Relaxed surfaces of CrVMoO7 (P-1)

Miller indices refer to the conventional cell with roughly a = 5.5 Å, b = 6.6 Å, c = 7.9 Å, alpha = 83.8°, beta = 89.9°, gamma = 78.0°. A slab's termination, or an adsorbate's site, needn't be the most stable one. Unless it was free, the lattice is the bulk crystal's, which may come from another functional.

A (010) slab with OH added as an adsorbate (8 Cr, 1 H, 8 Mo, 57 O and 8 V atoms, net moment 1 μB), relaxed in r2SCAN+U with the first 24 atoms held:
82
Lattice="9.5727 0 0 -3.2785 9.0762 0 0 0 25.8521" pbc="T T F"
O 1.624 0.562 6.156
O 4.772 5.1 6.156
O -0.632 2.09 6.282
O 3.208 2.823 6.32
O 2.516 6.627 6.281
O 6.354 7.362 6.323
O 4.469 0.239 6.414
O 0.996 4.412 6.371
O 7.617 4.78 6.413
O 4.141 8.951 6.368
Cr 9.35 0.177 6.519
Cr 2.925 4.714 6.519
V 3.004 1.235 6.861
Mo -0.533 3.729 6.945
V 6.152 5.773 6.862
Mo 2.614 8.265 6.944
O 6.349 2.395 8.099
O -0.074 6.929 8.1
O -0.1 0.298 8.394
O 3.048 4.836 8.394
O 2.798 1.24 8.512
O 5.947 5.775 8.513
O -0.453 3.637 8.642
O 2.696 8.173 8.641
Mo 6.389 2.323 9.796
Mo -0.037 6.861 9.797
V 9.193 0.22 10.03
V 2.765 4.759 10.028
O 7.752 1.213 10.401
Cr 2.931 1.293 10.445
O 4.826 1.734 10.36
O 1.323 5.746 10.4
O -1.596 6.271 10.363
O 0.154 8.479 10.45
O 2.478 3.194 10.467
O 6.577 3.94 10.452
Cr 6.085 5.835 10.454
O 5.621 7.732 10.472
O 1.043 0.796 10.876
O 4.189 5.352 10.871
O 3.022 1.288 12.471
O 6.162 5.826 12.486
Cr 1.127 0.807 12.903
O 5.877 0.887 12.946
O 0.621 2.706 12.853
O 4.723 3.441 12.865
Cr 4.272 5.343 12.875
O 3.787 7.24 12.904
O -1.715 7.984 12.936
O 8.803 0.375 12.998
O 2.371 4.918 12.959
O -0.563 5.433 13.031
V 4.438 1.878 13.316
V -2.02 6.42 13.397
Mo 0.819 4.308 13.542
Mo 3.965 8.858 13.558
O 1.293 7.602 14.643
O 7.638 2.913 14.682
O 1.266 0.948 14.823
O 4.38 5.371 14.82
O 4.158 1.811 14.956
O 7.248 6.359 15.018
O 0.908 4.198 15.235
O 3.996 8.781 15.257
Mo 1.302 7.45 16.333
Mo 7.721 2.878 16.382
V 1.052 0.884 16.473
V 4.192 5.404 16.459
Cr 4.271 1.919 16.828
O -0.275 6.746 16.783
O -0.421 1.857 16.944
O 2.712 6.389 16.886
O -2.447 8.366 16.941
O 6.194 2.208 16.992
O 4.014 3.833 17.031
O 7.824 4.531 16.979
Cr -2.132 6.461 17.031
O 1.38 9.061 17.043
O 5.606 6.121 17.106
O 2.437 1.536 17.204
O -2.01 6.507 18.816
H 6.733 6.523 19.301

A (010) slab with OH added as an adsorbate (8 Cr, 1 H, 8 Mo, 57 O and 8 V atoms, net moment 1 μB), relaxed in r2SCAN+U with the first 24 atoms held:
82
Lattice="9.5727 0 0 -3.2785 9.0762 0 0 0 25.8521" pbc="T T F"
O 1.624 0.562 6.156
O 4.772 5.1 6.156
O -0.632 2.09 6.282
O 3.208 2.823 6.32
O 2.516 6.627 6.281
O 6.354 7.362 6.323
O 4.469 0.239 6.414
O 0.996 4.412 6.371
O 7.617 4.78 6.413
O 4.141 8.951 6.368
Cr 9.35 0.177 6.519
Cr 2.925 4.714 6.519
V 3.004 1.235 6.861
Mo -0.533 3.729 6.945
V 6.152 5.773 6.862
Mo 2.614 8.265 6.944
O 6.349 2.395 8.099
O -0.074 6.929 8.1
O -0.1 0.298 8.394
O 3.048 4.836 8.394
O 2.798 1.24 8.512
O 5.947 5.775 8.513
O -0.453 3.637 8.642
O 2.696 8.173 8.641
Mo 6.387 2.324 9.796
Mo -0.038 6.859 9.797
V 9.187 0.218 10.027
V 2.769 4.761 10.03
O 7.75 1.212 10.397
Cr 2.932 1.294 10.441
O 4.825 1.733 10.359
O 1.324 5.746 10.403
O -1.599 6.27 10.361
O 0.152 8.478 10.447
O 2.48 3.196 10.467
O 6.576 3.94 10.453
Cr 6.082 5.833 10.458
O 5.618 7.73 10.471
O 1.042 0.799 10.866
O 4.187 5.35 10.884
O 3.016 1.289 12.462
O 6.167 5.824 12.491
O 0.619 2.708 12.832
Cr 1.12 0.81 12.874
O 5.871 0.879 12.946
O 4.726 3.433 12.874
Cr 4.279 5.338 12.903
O 3.793 7.234 12.926
O -1.715 7.99 12.912
O 8.797 0.375 12.975
O 2.378 4.912 12.992
O -0.557 5.438 13.017
V 4.433 1.87 13.314
V -2.009 6.428 13.386
Mo 0.815 4.304 13.538
Mo 3.966 8.859 13.56
O 7.637 2.902 14.614
O 1.301 7.625 14.67
O 1.252 0.938 14.809
O 4.405 5.366 14.844
O 4.139 1.8 14.952
O -2.303 6.379 15.009
O 0.864 4.163 15.232
O 4.025 8.811 15.259
Mo 7.726 2.91 16.312
V 1.027 0.874 16.444
Mo 1.328 7.489 16.366
V 4.179 5.39 16.488
Cr 4.266 1.93 16.82
O -0.425 1.873 16.901
O 6.196 2.28 16.936
O 7.83 4.589 16.851
O 2.721 6.399 16.906
O -0.221 6.818 16.865
O -2.51 8.312 16.879
O 3.948 3.807 17.044
Cr -2.151 6.5 17.019
O 4.714 0.036 17.073
O 2.411 1.481 17.181
O 5.549 6.061 17.218
O -1.985 6.431 18.78
H 6.714 6.231 19.149

A (010) slab with O added as an adsorbate (8 Cr, 8 Mo, 57 O and 8 V atoms), relaxed in r2SCAN+U with the first 24 atoms held:
81
Lattice="9.5727 0 0 -3.2785 9.0762 0 0 0 25.8521" pbc="T T F"
O 1.624 0.562 6.156
O 4.772 5.1 6.156
O -0.632 2.09 6.282
O 3.208 2.823 6.32
O 2.516 6.627 6.281
O 6.354 7.362 6.323
O 4.469 0.239 6.414
O 0.996 4.412 6.371
O 7.617 4.78 6.413
O 4.141 8.951 6.368
Cr 9.35 0.177 6.519
Cr 2.925 4.714 6.519
V 3.004 1.235 6.861
Mo -0.533 3.729 6.945
V 6.152 5.773 6.862
Mo 2.614 8.265 6.944
O 6.349 2.395 8.099
O -0.074 6.929 8.1
O -0.1 0.298 8.394
O 3.048 4.836 8.394
O 2.798 1.24 8.512
O 5.947 5.775 8.513
O -0.453 3.637 8.642
O 2.696 8.173 8.641
Mo 6.388 2.321 9.796
Mo -0.039 6.859 9.797
V 9.196 0.225 10.031
V 2.767 4.76 10.029
O 7.758 1.216 10.396
O 4.831 1.721 10.364
O 6.569 3.939 10.447
O 1.321 5.745 10.395
Cr 6.077 5.834 10.445
O -1.6 6.27 10.366
Cr 2.937 1.292 10.452
O 2.488 3.194 10.475
O 5.626 7.738 10.47
O 0.15 8.476 10.451
O 1.045 0.81 10.892
O 4.181 5.364 10.869
O 3.033 1.276 12.486
O 6.165 5.813 12.452
Cr 1.129 0.809 12.9
O 0.651 2.703 12.909
O 4.708 3.45 12.857
Cr 4.276 5.358 12.89
O 3.822 7.26 12.921
O -1.722 7.992 12.93
O 8.797 0.403 12.98
O 5.926 0.962 13.002
O 2.374 4.936 12.96
O -0.518 5.45 12.981
V 4.442 1.896 13.335
V -2.002 6.403 13.326
Mo 0.836 4.325 13.559
Mo 3.98 8.873 13.593
O 1.511 7.84 14.601
O 7.744 3.224 14.759
O 4.373 5.38 14.823
O 1.232 0.881 14.888
O 7.235 6.283 14.928
O 4.149 1.873 14.976
O 0.934 4.25 15.256
O 4.137 8.832 15.287
Mo 1.388 7.612 16.291
V 1.069 1.046 16.518
Mo 7.785 3.083 16.452
V 4.176 5.452 16.474
O -0.207 6.946 16.604
Cr 4.339 2.026 16.842
O 2.714 6.478 16.882
Cr -2.14 6.552 16.868
O -0.352 2.034 16.988
O 6.25 2.364 16.965
O 4.739 0.122 17.088
O 3.979 3.875 17.073
O 5.553 6.119 17.143
O -2.561 8.455 17.136
O 2.458 1.619 17.212
O -1.67 4.678 17.19
O -2.145 7.825 18.329

A (010) slab with O added as an adsorbate (8 Cr, 8 Mo, 57 O and 8 V atoms, net moment 2 μB), relaxed in r2SCAN+U with the first 24 atoms held:
81
Lattice="9.5727 0 0 -3.2785 9.0762 0 0 0 25.8521" pbc="T T F"
O 1.624 0.562 6.156
O 4.772 5.1 6.156
O -0.632 2.09 6.282
O 3.208 2.823 6.32
O 2.516 6.627 6.281
O 6.354 7.362 6.323
O 4.469 0.239 6.414
O 0.996 4.412 6.371
O 7.617 4.78 6.413
O 4.141 8.951 6.368
Cr 9.35 0.177 6.519
Cr 2.925 4.714 6.519
V 3.004 1.235 6.861
Mo -0.533 3.729 6.945
V 6.152 5.773 6.862
Mo 2.614 8.265 6.944
O 6.349 2.395 8.099
O -0.074 6.929 8.1
O -0.1 0.298 8.394
O 3.048 4.836 8.394
O 2.798 1.24 8.512
O 5.947 5.775 8.513
O -0.453 3.637 8.642
O 2.696 8.173 8.641
Mo 6.387 2.323 9.796
Mo -0.038 6.861 9.797
V 9.19 0.22 10.028
V 2.766 4.761 10.028
O 7.75 1.21 10.4
Cr 2.931 1.294 10.442
O 4.825 1.732 10.361
O 1.325 5.748 10.401
O -1.596 6.267 10.361
O 0.151 8.48 10.447
O 2.478 3.195 10.468
O 6.576 3.938 10.453
Cr 6.085 5.833 10.459
O 5.622 7.733 10.473
O 1.04 0.804 10.874
O 4.187 5.352 10.875
O 3.021 1.288 12.466
O 6.159 5.822 12.486
Cr 1.125 0.801 12.887
O 0.621 2.701 12.865
O 4.727 3.437 12.861
Cr 4.278 5.341 12.88
O 3.789 7.236 12.913
O -1.713 7.993 12.906
O 8.799 0.376 12.989
O 5.879 0.892 12.953
O 2.376 4.912 12.98
O -0.55 5.43 13.022
V 4.435 1.878 13.311
V -2.012 6.428 13.391
Mo 0.818 4.307 13.548
Mo 3.966 8.856 13.559
O 1.314 7.637 14.633
O 7.644 2.963 14.657
O 1.256 0.913 14.83
O 4.387 5.364 14.829
O 4.143 1.821 14.952
O -2.303 6.389 14.997
O 0.879 4.195 15.246
O 4.016 8.797 15.258
Mo 1.308 7.48 16.323
Mo 7.73 2.933 16.351
V 1.038 0.875 16.466
V 4.197 5.418 16.466
Cr 4.272 1.942 16.816
O -0.264 6.794 16.772
O -0.421 1.883 16.906
O 6.206 2.259 16.947
O 7.811 4.604 16.942
O 2.715 6.407 16.873
O 4.672 0.019 17.041
O 4.004 3.842 17.041
O -2.47 8.327 16.95
O 5.601 6.132 17.126
O 2.418 1.526 17.183
Cr -2.139 6.502 17.189
O -1.947 6.483 18.728

A (010) slab with O2H added as an adsorbate (8 Cr, 1 H, 8 Mo, 58 O and 8 V atoms, net moment 1 μB), relaxed in r2SCAN+U with the first 24 atoms held:
83
Lattice="9.5727 0 0 -3.2785 9.0762 0 0 0 25.8521" pbc="T T F"
O 1.624 0.562 6.156
O 4.772 5.1 6.156
O -0.632 2.09 6.282
O 3.208 2.823 6.32
O 2.516 6.627 6.281
O 6.354 7.362 6.323
O 4.469 0.239 6.414
O 0.996 4.412 6.371
O 7.617 4.78 6.413
O 4.141 8.951 6.368
Cr 9.35 0.177 6.519
Cr 2.925 4.714 6.519
V 3.004 1.235 6.861
Mo -0.533 3.729 6.945
V 6.152 5.773 6.862
Mo 2.614 8.265 6.944
O 6.349 2.395 8.099
O -0.074 6.929 8.1
O -0.1 0.298 8.394
O 3.048 4.836 8.394
O 2.798 1.24 8.512
O 5.947 5.775 8.513
O -0.453 3.637 8.642
O 2.696 8.173 8.641
Mo 6.388 2.324 9.796
Mo -0.038 6.861 9.797
V 9.191 0.222 10.029
V 2.768 4.763 10.03
O 7.752 1.214 10.4
Cr 2.931 1.296 10.445
O 4.826 1.734 10.359
O 1.325 5.749 10.401
O -1.598 6.272 10.362
O 0.151 8.48 10.448
O 2.48 3.197 10.469
O 6.575 3.941 10.451
Cr 6.082 5.835 10.453
O 5.622 7.734 10.473
O 1.04 0.804 10.875
O 4.188 5.355 10.878
O 3.02 1.291 12.468
O 6.169 5.828 12.484
Cr 1.125 0.816 12.896
O 5.883 0.894 12.947
O 0.623 2.713 12.859
O 4.725 3.442 12.867
Cr 4.277 5.344 12.897
O 3.795 7.241 12.919
O -1.712 7.99 12.917
O 8.801 0.383 12.996
O 2.376 4.919 12.975
O -0.553 5.444 13.002
V 4.438 1.88 13.315
V -2.006 6.426 13.37
Mo 0.819 4.317 13.544
Mo 3.965 8.863 13.564
O 7.651 2.993 14.69
O 1.308 7.628 14.654
O 1.266 0.935 14.824
O 4.391 5.369 14.834
O 4.156 1.815 14.953
O -2.3 6.365 15
O 0.884 4.209 15.239
O 4.006 8.81 15.263
Mo 1.337 7.493 16.35
Mo 7.734 2.919 16.387
V 1.049 0.895 16.471
V 4.185 5.403 16.481
Cr 4.271 1.942 16.825
O -0.421 1.877 16.945
O 2.726 6.415 16.916
Cr -2.138 6.475 16.929
O -0.203 6.797 16.858
O 6.203 2.257 16.984
O 7.857 4.557 17.039
O -2.461 8.384 16.968
O 4.698 0.032 17.073
O 3.975 3.823 17.057
O 2.433 1.536 17.211
O 5.555 6.083 17.182
O -2.062 6.538 18.909
O -0.967 5.984 19.434
H -1.11 6.1 20.391

A (010) slab with O2H added as an adsorbate (8 Cr, 1 H, 8 Mo, 58 O and 8 V atoms, net moment 1 μB), relaxed in r2SCAN+U with the first 24 atoms held:
83
Lattice="9.5727 0 0 -3.2785 9.0762 0 0 0 25.8521" pbc="T T F"
O 1.624 0.562 6.156
O 4.772 5.1 6.156
O -0.632 2.09 6.282
O 3.208 2.823 6.32
O 2.516 6.627 6.281
O 6.354 7.362 6.323
O 4.469 0.239 6.414
O 0.996 4.412 6.371
O 7.617 4.78 6.413
O 4.141 8.951 6.368
Cr 9.35 0.177 6.519
Cr 2.925 4.714 6.519
V 3.004 1.235 6.861
Mo -0.533 3.729 6.945
V 6.152 5.773 6.862
Mo 2.614 8.265 6.944
O 6.349 2.395 8.099
O -0.074 6.929 8.1
O -0.1 0.298 8.394
O 3.048 4.836 8.394
O 2.798 1.24 8.512
O 5.947 5.775 8.513
O -0.453 3.637 8.642
O 2.696 8.173 8.641
Mo 6.389 2.324 9.796
Mo -0.035 6.861 9.797
V 9.191 0.218 10.029
V 2.77 4.76 10.03
O 7.752 1.211 10.399
Cr 2.933 1.294 10.443
O 4.827 1.736 10.36
O 1.328 5.748 10.402
O -1.596 6.272 10.361
O 0.155 8.479 10.448
O 2.477 3.195 10.467
O 6.581 3.94 10.451
Cr 6.085 5.833 10.453
O 5.62 7.73 10.471
O 1.043 0.797 10.872
O 4.192 5.346 10.878
O 3.021 1.287 12.465
O 6.172 5.823 12.486
Cr 1.128 0.805 12.892
O 5.882 0.879 12.941
O 0.623 2.7 12.856
O 4.734 3.433 12.868
Cr 4.281 5.334 12.897
O 3.791 7.229 12.91
O -1.705 7.977 12.913
O 8.805 0.367 12.99
O 2.381 4.903 12.979
O -0.55 5.432 12.994
V 4.442 1.87 13.311
V -1.999 6.416 13.37
Mo 0.821 4.303 13.541
Mo 3.967 8.85 13.555
O 7.652 2.971 14.676
O 1.295 7.598 14.663
O 1.272 0.924 14.817
O 4.405 5.368 14.833
O 4.157 1.803 14.948
O -2.284 6.356 15.003
O 0.877 4.193 15.237
O 4.003 8.792 15.255
Mo 7.737 2.895 16.374
Mo 1.337 7.47 16.359
V 1.057 0.881 16.465
V 4.194 5.391 16.481
Cr 4.276 1.926 16.82
O -0.42 1.853 16.934
O 2.735 6.402 16.919
Cr -2.133 6.456 16.931
O -0.196 6.772 16.887
O 6.206 2.237 16.975
O 3.982 3.809 17.047
O 7.862 4.532 17.025
O -2.446 8.37 16.959
O 4.696 0.016 17.071
O 2.436 1.529 17.207
O 5.563 6.064 17.191
O -2.123 6.526 18.923
O -0.936 6.431 19.522
H -1.167 6.521 20.465

A (010) slab with O2H added as an adsorbate (8 Cr, 1 H, 8 Mo, 58 O and 8 V atoms, net moment 1 μB), relaxed in r2SCAN+U with the first 24 atoms held:
83
Lattice="9.5727 0 0 -3.2785 9.0762 0 0 0 25.8521" pbc="T T F"
O 1.624 0.562 6.156
O 4.772 5.1 6.156
O -0.632 2.09 6.282
O 3.208 2.823 6.32
O 2.516 6.627 6.281
O 6.354 7.362 6.323
O 4.469 0.239 6.414
O 0.996 4.412 6.371
O 7.617 4.78 6.413
O 4.141 8.951 6.368
Cr 9.35 0.177 6.519
Cr 2.925 4.714 6.519
V 3.004 1.235 6.861
Mo -0.533 3.729 6.945
V 6.152 5.773 6.862
Mo 2.614 8.265 6.944
O 6.349 2.395 8.099
O -0.074 6.929 8.1
O -0.1 0.298 8.394
O 3.048 4.836 8.394
O 2.798 1.24 8.512
O 5.947 5.775 8.513
O -0.453 3.637 8.642
O 2.696 8.173 8.641
Mo 6.387 2.323 9.796
Mo -0.038 6.86 9.797
V 9.19 0.22 10.029
V 2.767 4.761 10.029
O 7.751 1.212 10.399
Cr 2.93 1.294 10.445
O 4.824 1.732 10.359
O 1.325 5.748 10.401
O -1.599 6.27 10.362
O 0.15 8.478 10.449
O 2.478 3.195 10.468
O 6.575 3.939 10.452
Cr 6.081 5.833 10.453
O 5.62 7.731 10.472
O 1.039 0.8 10.875
O 4.187 5.35 10.877
O 3.018 1.286 12.467
O 6.169 5.824 12.485
Cr 1.123 0.807 12.896
O 5.882 0.887 12.946
O 0.62 2.703 12.862
O 4.728 3.435 12.863
Cr 4.277 5.336 12.894
O 3.791 7.232 12.918
O -1.712 7.982 12.916
O 8.799 0.372 12.993
O 2.376 4.907 12.976
O -0.553 5.436 13
V 4.438 1.874 13.313
V -2.004 6.418 13.371
Mo 0.818 4.307 13.545
Mo 3.964 8.854 13.563
O 1.307 7.624 14.648
O 7.644 2.981 14.681
O 1.263 0.918 14.823
O 4.394 5.361 14.831
O 4.154 1.812 14.95
O -2.294 6.353 15.002
O 0.88 4.201 15.24
O 4.011 8.802 15.263
Mo 1.336 7.486 16.345
Mo 7.729 2.905 16.378
V 1.048 0.885 16.471
V 4.183 5.395 16.477
Cr 4.267 1.934 16.822
O -0.426 1.865 16.937
O 2.729 6.409 16.909
Cr -2.147 6.463 16.934
O -0.201 6.789 16.853
O 6.198 2.245 16.979
O 7.848 4.544 17.031
O -2.45 8.375 16.979
O 4.694 0.027 17.067
O 3.972 3.818 17.055
O 2.429 1.535 17.206
O 5.559 6.07 17.179
O -1.947 6.578 18.901
O 7.04 5.575 19.559
H 7.214 5.8 20.491

A (010) slab with O2H added as an adsorbate (8 Cr, 1 H, 8 Mo, 58 O and 8 V atoms, net moment 1 μB), relaxed in r2SCAN+U with the first 24 atoms held:
83
Lattice="9.5727 0 0 -3.2785 9.0762 0 0 0 25.8521" pbc="T T F"
O 1.624 0.562 6.156
O 4.772 5.1 6.156
O -0.632 2.09 6.282
O 3.208 2.823 6.32
O 2.516 6.627 6.281
O 6.354 7.362 6.323
O 4.469 0.239 6.414
O 0.996 4.412 6.371
O 7.617 4.78 6.413
O 4.141 8.951 6.368
Cr 9.35 0.177 6.519
Cr 2.925 4.714 6.519
V 3.004 1.235 6.861
Mo -0.533 3.729 6.945
V 6.152 5.773 6.862
Mo 2.614 8.265 6.944
O 6.349 2.395 8.099
O -0.074 6.929 8.1
O -0.1 0.298 8.394
O 3.048 4.836 8.394
O 2.798 1.24 8.512
O 5.947 5.775 8.513
O -0.453 3.637 8.642
O 2.696 8.173 8.641
Mo 6.387 2.323 9.796
Mo -0.037 6.86 9.797
V 9.19 0.22 10.029
V 2.768 4.761 10.03
O 7.75 1.211 10.401
Cr 2.929 1.295 10.445
O 4.824 1.734 10.359
O 6.575 3.939 10.45
O 1.327 5.749 10.404
O -1.598 6.27 10.361
O 0.15 8.479 10.447
O 2.476 3.197 10.469
Cr 6.082 5.833 10.452
O 5.621 7.732 10.472
O 1.038 0.803 10.874
O 4.188 5.348 10.882
O 3.019 1.29 12.467
O 6.17 5.822 12.477
Cr 1.125 0.808 12.898
O 5.874 0.873 12.945
O 0.624 2.705 12.862
O 4.735 3.434 12.872
Cr 4.286 5.334 12.894
O 3.793 7.229 12.918
O -1.706 7.986 12.9
O 8.801 0.37 13.003
O 2.389 4.905 12.996
O -0.545 5.434 12.993
V 4.439 1.87 13.315
V -1.998 6.421 13.356
Mo 0.822 4.308 13.547
Mo 3.963 8.851 13.563
O 7.634 2.929 14.674
O 1.265 7.583 14.659
O 1.267 0.921 14.821
O 4.438 5.376 14.847
O 4.153 1.802 14.951
O -2.297 6.361 14.979
O 0.871 4.2 15.242
O 3.991 8.783 15.263
Mo 7.719 2.881 16.373
Mo 1.325 7.463 16.354
V 1.044 0.879 16.47
V 4.171 5.378 16.478
Cr 4.264 1.908 16.826
O -0.428 1.853 16.935
O 2.727 6.372 16.899
Cr -2.127 6.462 16.925
O -0.197 6.771 16.895
O 6.184 2.234 16.985
O 3.953 3.808 17.029
O 7.833 4.527 16.991
O -2.463 8.369 16.962
O 4.697 0.008 17.054
O 2.431 1.517 17.205
O 5.541 6.064 17.276
H 5.772 6.163 18.73
O -2.005 6.495 18.931
O 6.418 6.308 19.542

A (010) slab (8 Cr, 8 Mo, 56 O and 8 V atoms), relaxed in r2SCAN+U with the first 24 atoms held:
80
Lattice="9.5727 0 0 -3.2785 9.0762 0 0 0 25.8521" pbc="T T F"
O 1.624 0.562 6.156
O 4.772 5.1 6.156
O -0.632 2.09 6.282
O 3.208 2.823 6.32
O 2.516 6.627 6.281
O 6.354 7.362 6.323
O 4.469 0.239 6.414
O 0.996 4.412 6.371
O 7.617 4.78 6.413
O 4.141 8.951 6.368
Cr 9.35 0.177 6.519
Cr 2.925 4.714 6.519
V 3.004 1.235 6.861
Mo -0.533 3.729 6.945
V 6.152 5.773 6.862
Mo 2.614 8.265 6.944
O 6.349 2.395 8.099
O -0.074 6.929 8.1
O -0.1 0.298 8.394
O 3.048 4.836 8.394
O 2.798 1.24 8.512
O 5.947 5.775 8.513
O -0.453 3.637 8.642
O 2.696 8.173 8.641
Mo 6.387 2.322 9.796
Mo -0.038 6.859 9.797
V 9.193 0.221 10.03
V 2.768 4.76 10.03
O 7.751 1.211 10.4
Cr 2.93 1.295 10.447
O 4.825 1.732 10.36
O 6.576 3.939 10.449
O 1.328 5.751 10.401
Cr 6.078 5.832 10.448
O -1.6 6.269 10.361
O 0.149 8.478 10.447
O 2.475 3.195 10.47
O 5.623 7.732 10.469
O 1.039 0.807 10.88
O 4.188 5.344 10.88
O 3.023 1.285 12.471
O 6.171 5.823 12.472
Cr 1.132 0.797 12.904
O 0.636 2.69 12.905
O 4.736 3.433 12.879
Cr 4.281 5.334 12.903
O 3.785 7.227 12.906
O -1.691 7.973 12.879
O 8.81 0.36 12.99
O 5.884 0.878 12.953
O 2.385 4.897 12.987
O -0.54 5.42 12.955
V 4.442 1.87 13.321
V -1.982 6.409 13.321
Mo 0.824 4.309 13.556
Mo 3.971 8.846 13.557
O 7.672 3.003 14.709
O 1.243 7.543 14.71
O 1.262 0.849 14.839
O 4.408 5.385 14.839
O 4.16 1.796 14.957
O -2.264 6.336 14.957
O 0.866 4.241 15.252
O 4.011 8.778 15.254
Mo 7.748 2.909 16.406
Mo 1.321 7.447 16.407
V 1.058 0.857 16.49
V 4.204 5.393 16.49
Cr 4.287 1.919 16.832
Cr -2.14 6.458 16.832
O -0.405 1.856 16.939
O 2.742 6.393 16.937
O 6.217 2.229 16.978
O 3.996 3.807 17.036
O -0.21 6.768 16.981
O -2.431 8.347 17.034
O 4.703 0.009 17.072
O 7.849 4.548 17.069
O 2.441 1.524 17.193
O 5.588 6.063 17.191
